Relaxed structures from a DFT study of a Si dangling bond (backed by three C) near the interface of SiO2 on 4H-SiC(1-100)

They can include metastable forms and reference structures, such as a clean host or a free molecule. Learned potentials proposed many of the starting structures, and made any amorphous part.

A periodic cell (C160H7O138Si224, net moment 1 μB), relaxed in HSE06:
529
Lattice="12.3112 10.0772 0 -12.3112 10.0772 0 -0.1149 0.7693 25.09" pbc="T T T"
Si -4.682 5.168 0.198
Si 4.532 5.28 0.185
C -4.541 7.073 0.21
C 7.77 7.073 0.21
C -7.698 7.193 0.166
C 4.614 7.193 0.166
H -9.269 10.028 0.188
H 3.043 10.028 0.187
Si -4.682 15.245 0.198
Si 4.532 15.357 0.185
Si 1.485 5.294 0.329
C 1.496 7.184 0.253
Si 1.484 15.371 0.329
C 1.496 17.261 0.253
Si -1.558 5.145 0.369
C -1.564 7.037 0.38
Si -1.558 15.223 0.369
C -1.564 17.114 0.38
Si 3.032 2.786 1.132
C -3.155 4.542 1.143
Si -9.248 7.762 1.141
Si -6.139 7.771 1.065
Si 3.064 7.762 1.142
Si 6.172 7.771 1.065
Si 3.032 12.863 1.132
C -3.155 14.619 1.143
C -6.232 14.655 1.063
C 6.079 14.655 1.062
Si -0.011 2.649 1.173
Si -3.121 2.697 1.242
C -0.005 4.536 1.188
C 3.04 4.679 1.196
Si -3.092 7.757 1.212
Si -0.025 7.76 1.196
Si 9.22 7.757 1.212
C -9.261 9.63 1.211
C -0.071 9.638 1.21
C 3.05 9.63 1.211
C -6.137 9.655 1.176
C -3.113 9.653 1.197
C 6.174 9.655 1.176
C 9.198 9.653 1.198
Si -0.011 12.726 1.173
Si -6.209 12.769 1.152
Si -3.121 12.774 1.242
Si 6.102 12.769 1.151
C -0.006 14.613 1.188
C 3.04 14.756 1.196
Si -0.025 17.837 1.196
C -0.07 19.715 1.21
C 1.535 2.087 2.04
Si -7.712 10.281 2.033
Si 4.599 10.281 2.033
C -7.756 12.18 2.013
C 1.535 12.165 2.04
C 4.556 12.179 2.013
C -1.563 2.081 2.083
Si -10.806 10.272 2.054
Si -4.641 10.267 2.103
Si -1.583 10.264 2.109
Si 1.506 10.272 2.053
Si 7.67 10.267 2.103
Si 10.729 10.263 2.109
C -4.673 12.163 2.079
C -1.563 12.158 2.084
C 7.638 12.163 2.079
Si -6.197 5.218 2.882
Si -3.127 5.212 2.925
Si 6.115 5.218 2.883
C -6.157 7.117 2.862
C 3.059 7.139 2.928
C 6.154 7.117 2.862
Si -3.127 15.29 2.926
C 3.059 17.216 2.928
Si -0.024 5.201 2.958
Si 3.05 5.252 2.958
C -3.099 7.108 2.96
C -0.021 7.101 2.953
Si -0.024 15.278 2.958
Si 3.05 15.329 2.958
C -3.099 17.185 2.96
C -0.021 17.179 2.953
Si -1.565 2.704 3.842
Si 1.518 2.707 3.822
C -4.664 4.595 3.808
C -1.58 4.591 3.823
C 1.516 4.597 3.849
C 4.59 4.601 3.812
Si -4.643 7.736 3.819
Si -1.559 7.732 3.844
Si 1.518 7.747 3.831
Si 7.668 7.736 3.819
Si -7.703 7.753 3.79
Si 4.609 7.753 3.79
C -10.807 9.635 3.83
C -7.711 9.641 3.812
C 1.505 9.635 3.83
C 4.6 9.641 3.812
Si -7.737 12.788 3.804
Si -4.656 12.784 3.836
Si -1.565 12.781 3.842
Si 1.518 12.784 3.822
Si 4.575 12.787 3.803
Si 7.655 12.784 3.836
C -4.664 14.672 3.809
C -1.58 14.669 3.823
C 1.516 14.674 3.849
C 4.59 14.678 3.811
Si -1.559 17.809 3.845
Si 1.518 17.825 3.831
C -4.639 9.624 3.856
C -1.571 9.621 3.862
C 7.673 9.624 3.856
C 10.741 9.621 3.863
Si -0.027 0.185 4.727
C -0.025 2.082 4.714
Si -9.259 10.262 4.703
Si -6.183 10.265 4.713
Si -3.104 10.26 4.739
Si -0.027 10.262 4.727
Si 3.052 10.262 4.703
Si 6.128 10.265 4.713
Si 9.208 10.259 4.739
C -9.263 12.158 4.703
C -6.196 12.158 4.694
C -3.107 12.157 4.721
C -0.026 12.159 4.713
C 3.048 12.158 4.703
C 6.115 12.158 4.694
C 9.204 12.157 4.721
Si -4.65 5.227 5.589
Si -1.572 5.226 5.6
Si 1.508 5.227 5.62
Si 4.59 5.228 5.587
C -7.711 7.124 5.576
C -4.642 7.118 5.594
C -1.563 7.116 5.614
C 1.514 7.121 5.612
C 4.6 7.124 5.576
C 7.67 7.118 5.595
Si -4.651 15.304 5.59
Si -1.573 15.303 5.6
Si 1.508 15.304 5.621
Si 4.591 15.305 5.587
C -1.563 17.193 5.615
C 1.513 17.198 5.613
Si -0.034 2.707 6.485
C -3.105 4.595 6.483
C -0.042 4.597 6.499
C 3.054 4.597 6.497
Si -6.176 7.746 6.475
Si -3.102 7.744 6.492
Si -0.029 7.743 6.505
Si 3.061 7.742 6.484
Si 6.135 7.746 6.475
C -9.263 9.631 6.481
C -6.179 9.633 6.483
C -3.096 9.632 6.506
C -0.029 9.631 6.499
C 3.048 9.631 6.481
C 6.133 9.633 6.482
C 9.215 9.632 6.506
Si -9.268 12.783 6.472
Si -6.186 12.782 6.46
Si -3.101 12.783 6.493
Si -0.034 12.785 6.484
Si 3.044 12.783 6.472
Si 6.125 12.782 6.46
Si 9.211 12.783 6.492
C -6.19 14.67 6.466
C -3.106 14.673 6.483
C -0.042 14.674 6.499
C 3.054 14.674 6.496
C 6.121 14.67 6.466
Si -3.103 17.821 6.493
Si -0.03 17.82 6.505
Si 3.06 17.82 6.484
C -0.029 19.708 6.5
C -7.722 12.155 7.325
C 4.589 12.155 7.325
C -1.56 2.089 7.395
C 1.497 2.08 7.356
Si -10.803 10.263 7.375
Si -7.721 10.261 7.354
Si -4.639 10.265 7.37
Si -1.559 10.267 7.396
Si 1.507 10.263 7.373
Si 4.59 10.261 7.353
Si 7.673 10.264 7.37
Si 10.752 10.267 7.396
C -4.647 12.158 7.351
C -1.56 12.166 7.395
C 1.497 12.157 7.355
C 7.665 12.158 7.35
C -6.167 7.117 8.243
C 6.144 7.117 8.243
Si -6.189 15.303 8.232
Si 6.122 15.303 8.232
Si -3.102 5.229 8.261
Si -0.05 5.226 8.281
Si 3.054 5.223 8.281
C -3.1 7.122 8.267
C -0.038 7.119 8.288
C 3.062 7.118 8.27
Si -3.102 15.306 8.261
Si -0.05 15.304 8.281
Si 3.054 15.301 8.281
C -3.101 17.199 8.268
C -0.038 17.196 8.289
C 3.062 17.195 8.27
Si 1.487 2.698 9.123
C -4.655 4.596 9.092
C 1.488 4.588 9.146
Si -7.689 7.733 9.14
Si -4.636 7.75 9.148
Si 4.622 7.732 9.141
Si 7.675 7.749 9.149
C -7.715 9.616 9.118
C -4.63 9.635 9.141
C 4.597 9.616 9.118
C 7.682 9.634 9.139
Si -7.718 12.783 9.075
Si -4.647 12.786 9.117
Si 1.486 12.775 9.123
Si 4.593 12.783 9.076
Si 7.665 12.786 9.116
C -4.655 14.673 9.092
C 1.488 14.666 9.146
Si -1.559 2.714 9.182
C -1.584 4.606 9.208
C 4.608 4.595 9.164
Si -1.581 7.749 9.182
Si 1.513 7.743 9.151
C -10.81 9.63 9.153
C -1.554 9.638 9.174
C 1.5 9.63 9.15
C 10.757 9.638 9.174
Si -1.559 12.791 9.182
C -1.584 14.683 9.209
C 4.608 14.672 9.164
Si -1.581 17.826 9.183
Si 1.513 17.821 9.152
C -9.259 12.123 9.904
C 3.052 12.123 9.904
C 6.11 12.148 9.949
Si -9.251 10.227 10.003
Si 3.061 10.228 10.001
Si -6.182 10.265 9.986
Si -3.094 10.275 10.041
Si 6.129 10.267 9.984
Si 9.217 10.275 10.041
C -6.202 12.148 9.95
C -3.115 12.158 10.014
C 9.196 12.158 10.014
C -0.015 2.098 10.103
Si -0.022 10.27 10.082
C -0.014 12.175 10.103
Si -0.023 20.348 10.082
Si -4.662 5.237 10.836
Si -4.664 15.312 10.837
Si 1.479 5.234 10.912
C -7.645 7.114 10.924
C -4.631 7.136 10.93
C 1.516 7.125 10.927
C 4.665 7.114 10.926
C 7.679 7.134 10.932
Si 1.479 15.313 10.912
C 1.516 17.204 10.928
Si 4.647 5.22 10.974
Si -1.596 5.257 11.014
C -1.602 7.151 10.988
Si -1.597 15.335 11.015
Si 4.648 15.298 10.973
C -1.603 17.229 10.99
Si -9.277 12.776 11.6
Si 3.033 12.78 11.598
C 3.032 4.587 11.733
C 6.145 9.678 11.75
Si -6.244 12.754 11.701
Si 6.07 12.757 11.697
C 3.031 14.666 11.732
C -3.193 4.566 11.776
Si 3.108 7.693 11.767
Si -6.136 7.807 11.824
Si -0.032 7.761 11.804
Si 6.174 7.805 11.827
C -9.236 9.568 11.785
C 3.067 9.564 11.781
C -6.173 9.68 11.751
C -3.09 9.698 11.83
C 9.221 9.698 11.831
Si -3.102 12.764 11.784
Si 9.209 12.764 11.784
C -6.105 14.626 11.845
C -3.193 14.642 11.776
C 6.208 14.629 11.844
Si -0.033 17.839 11.804
Si 3.11 17.773 11.767
Si -0.014 2.752 11.917
C -0.048 4.648 11.922
Si -3.139 7.822 11.866
C -0.019 9.626 11.88
Si -0.013 12.829 11.917
C -0.048 14.725 11.922
Si -3.14 17.899 11.868
C -0.019 19.703 11.88
C 1.614 2.051 12.644
Si -7.719 10.281 12.639
Si 4.59 10.291 12.617
C 1.616 12.128 12.643
C -7.797 12.17 12.578
C -4.708 12.201 12.624
C 4.516 12.18 12.572
C 7.602 12.202 12.624
C -1.577 2.088 12.705
Si -10.74 10.222 12.682
Si 1.57 10.222 12.683
Si -4.663 10.335 12.659
Si 7.649 10.336 12.662
C -1.576 12.165 12.705
Si -1.55 10.293 12.785
Si 10.762 10.294 12.786
O -3.617 4.944 13.128
O -3.618 15.021 13.128
O 3.278 6.922 13.219
O 3.28 17 13.218
O -0.079 7.099 13.303
O -0.079 17.177 13.303
Si 2.983 5.333 13.436
Si 2.984 15.411 13.436
O -5.926 7.51 13.451
O 6.38 7.511 13.456
O -3.342 7.571 13.496
Si -5.158 14.523 13.505
Si 7.153 14.525 13.504
O -3.347 17.649 13.498
Si 0.077 5.505 13.609
Si 0.078 15.583 13.609
H -1.645 2.479 13.729
H -1.645 12.555 13.729
O 2.121 2.526 13.923
O 2.123 12.603 13.923
O -4.997 12.913 13.861
O 7.313 12.914 13.861
H -7.679 9.831 14.044
Si -8.551 12.857 14.11
Si 3.761 12.856 14.11
O 1.56 5.247 14.18
O -10.577 9.717 14.212
O -4.702 9.732 14.173
O 1.739 9.718 14.213
O 7.605 9.733 14.177
O 1.561 15.325 14.179
O 3.996 4.403 14.31
Si -4.655 8.106 14.324
Si 7.652 8.107 14.326
O 3.995 14.48 14.31
O -1.488 9.836 14.36
O 10.822 9.837 14.36
O -5.682 5.121 14.839
O -0.92 5.091 14.807
O -5.682 15.196 14.839
O -0.919 15.168 14.808
O -8.118 12.166 15.477
O 4.198 12.162 15.474
O 2.797 7.745 15.742
Si 1.77 9.005 15.659
O 2.794 17.822 15.743
Si 1.767 19.083 15.659
O -4.653 7.836 15.917
O 7.655 7.836 15.919
Si -1.121 9.421 15.887
Si -1.123 19.499 15.887
O 0.242 8.538 15.953
O 0.24 18.614 15.954
Si -0.965 4.685 16.372
Si -0.964 14.762 16.373
Si -6.2 15.24 16.365
Si 6.11 15.241 16.364
O -1.284 3.101 16.456
O -7.232 6.412 16.453
O 5.081 6.412 16.454
O -1.282 13.178 16.457
O -2.35 8.684 16.601
O -2.352 18.763 16.601
O -10.017 10.101 16.742
O 2.296 10.1 16.743
Si -8.319 7.529 16.828
Si 3.994 7.53 16.827
O -0.795 10.703 16.794
O 11.515 10.703 16.794
Si -8.106 12.918 16.91
Si 4.207 12.915 16.907
O -6.82 13.866 16.947
O 5.492 13.866 16.944
O 2.962 3.854 17.105
O 0.46 4.928 17.138
O -2.173 5.45 17.102
O -7.679 9.026 17.082
O 4.635 9.025 17.082
O 2.963 13.927 17.103
O 0.463 15.004 17.138
O -2.169 15.528 17.105
O -4.875 5.269 17.229
Si -3.801 8.359 17.232
Si 8.508 8.36 17.233
O -4.872 15.344 17.228
Si -0.609 2.039 17.471
Si -0.608 12.115 17.471
O 0.939 2.426 17.715
Si 3.605 10.15 17.708
Si -8.709 10.151 17.708
O 0.94 12.502 17.716
Si 1.539 3.925 17.842
Si 1.541 14 17.842
O -8.116 11.646 17.917
O 4.199 11.645 17.916
Si -3.514 5.534 18.002
O -4.526 9.641 17.965
O 7.784 9.641 17.967
Si -3.512 15.611 18.002
O 3.266 7.113 18.217
O 3.265 17.19 18.218
O -3.64 7.142 18.325
O -3.64 17.219 18.326
O -1.27 2.146 18.932
O -1.271 12.222 18.932
O -3.447 4.371 19.146
O -3.446 14.448 19.147
O -9.108 9.604 19.18
O 3.206 9.604 19.181
O 1.81 4.332 19.379
O 1.813 14.408 19.378
Si -4.298 10.209 19.503
Si 8.012 10.209 19.504
Si -8.971 8.028 19.554
Si 3.341 8.028 19.554
O -2.729 9.796 19.642
O 9.581 9.797 19.643
O -4.429 11.869 19.785
O 7.881 11.87 19.785
O -7.498 7.78 20.156
O 4.813 7.778 20.157
Si -3.764 13.336 20.314
Si 8.546 13.336 20.314
O -0.613 8.181 20.366
O -0.613 18.258 20.366
Si -1.036 2.178 20.533
O 2.083 7.637 20.461
O -5.307 9.322 20.469
O 7.004 9.322 20.471
Si -1.035 12.254 20.533
O 2.083 17.714 20.462
Si -1.642 9.389 20.761
Si -1.642 19.467 20.761
Si 1.207 4.351 20.877
Si 1.208 14.427 20.875
O 0.189 3.104 21.018
O 0.19 13.181 21.017
O -2.414 2.81 21.088
O 0.405 5.756 21.056
Si 0.619 7.364 21.074
Si -6.207 8.078 21.073
Si 6.104 8.077 21.074
O -0.787 10.74 21.056
O 11.523 10.74 21.057
O -2.413 12.887 21.088
O 0.406 15.833 21.054
Si 0.619 17.44 21.074
O -5.383 6.688 21.255
O 6.929 6.688 21.256
O -4.534 14.269 21.436
O 7.776 14.27 21.436
O 2.43 4.154 21.955
O -2.629 8.979 21.964
O 9.682 8.979 21.965
O 2.43 14.231 21.955
Si -4.517 5.655 22.171
Si -4.516 15.731 22.171
O -3.078 6.433 22.361
O -3.078 16.509 22.362
O -6.826 8.36 22.533
O 5.485 8.359 22.533
O 0.637 7.904 22.584
O 0.637 17.98 22.584
Si -2.936 7.893 23.084
O -9.372 8.981 23.14
O 2.939 8.982 23.141
Si -2.936 17.97 23.084
Si 2.741 4.513 23.503
Si 2.741 14.59 23.503
Si -7.834 8.938 23.629
Si 4.477 8.937 23.629
O -4.997 5.473 23.723
Si 1.41 8.797 23.662
O -11.546 10.304 23.705
O 0.765 10.304 23.705
O -4.997 15.55 23.723
Si 1.41 18.873 23.662
O 4.09 5.423 23.767
O -7.339 10.498 23.759
O 4.973 10.498 23.759
O 4.09 15.5 23.767
O 1.458 5.424 23.922
O -4.306 8.24 23.928
O 8.005 8.239 23.928
O -1.816 10.948 23.916
O 10.495 10.948 23.916
O -4.66 10.979 23.883
O 7.651 10.979 23.883
O 1.458 15.501 23.922
H -1.622 5.499 24.048
H -1.622 15.576 24.049
O -1.662 8.113 24.066
O -1.663 18.191 24.066
Si -0.327 1.038 24.585
O 2.859 3.268 24.577
Si -0.328 11.115 24.585
Si -6.134 11.197 24.575
Si 6.178 11.197 24.575
Si -3.238 11.286 24.624
Si 9.073 11.285 24.624
O 2.859 13.345 24.577
O -0.091 2.654 24.786
O -0.091 12.731 24.786
O -6.347 12.804 24.765
O 5.964 12.803 24.765
O -3.227 12.905 24.833
O 9.084 12.905 24.833
